Relaxed structures: WS2 on BiClTe

In the stack, the two sheets are strained by up to about 3% to share a cell.

The stack (Bi4Cl4S14Te4W7), relaxed in r2SCAN+rVV10:
33
Lattice="8.4459 0 0 -4.223 7.3144 0 0 0 24.1238" pbc="T T F"
Cl 0.001 2.437 6.993
Cl 4.224 2.438 6.993
Cl -2.113 6.095 6.993
Cl 2.112 6.097 6.993
Bi 0 0 8.622
Bi 4.224 0 8.622
Bi -2.112 3.657 8.623
Bi 2.112 3.657 8.621
Te 2.112 1.224 10.396
Te 6.331 1.218 10.401
Te 0.002 4.876 10.402
Te 4.225 4.872 10.398
S 2.12 0.514 14.012
S -0.892 1.563 14.005
S 4.531 2.607 13.999
S 1.517 3.652 14
S -1.503 4.699 14.002
S 3.928 5.747 14.009
S 0.913 6.788 14
W 0.31 0.17 15.565
W 5.74 1.215 15.558
W 2.723 2.26 15.559
W -0.293 3.305 15.559
W 5.135 4.349 15.56
W 2.119 5.394 15.56
W -0.896 6.439 15.561
S 2.122 0.519 17.118
S -0.897 1.564 17.117
S 4.533 2.608 17.116
S 1.517 3.653 17.117
S -1.501 4.697 17.117
S 3.928 5.743 17.119
S 0.914 6.788 17.117
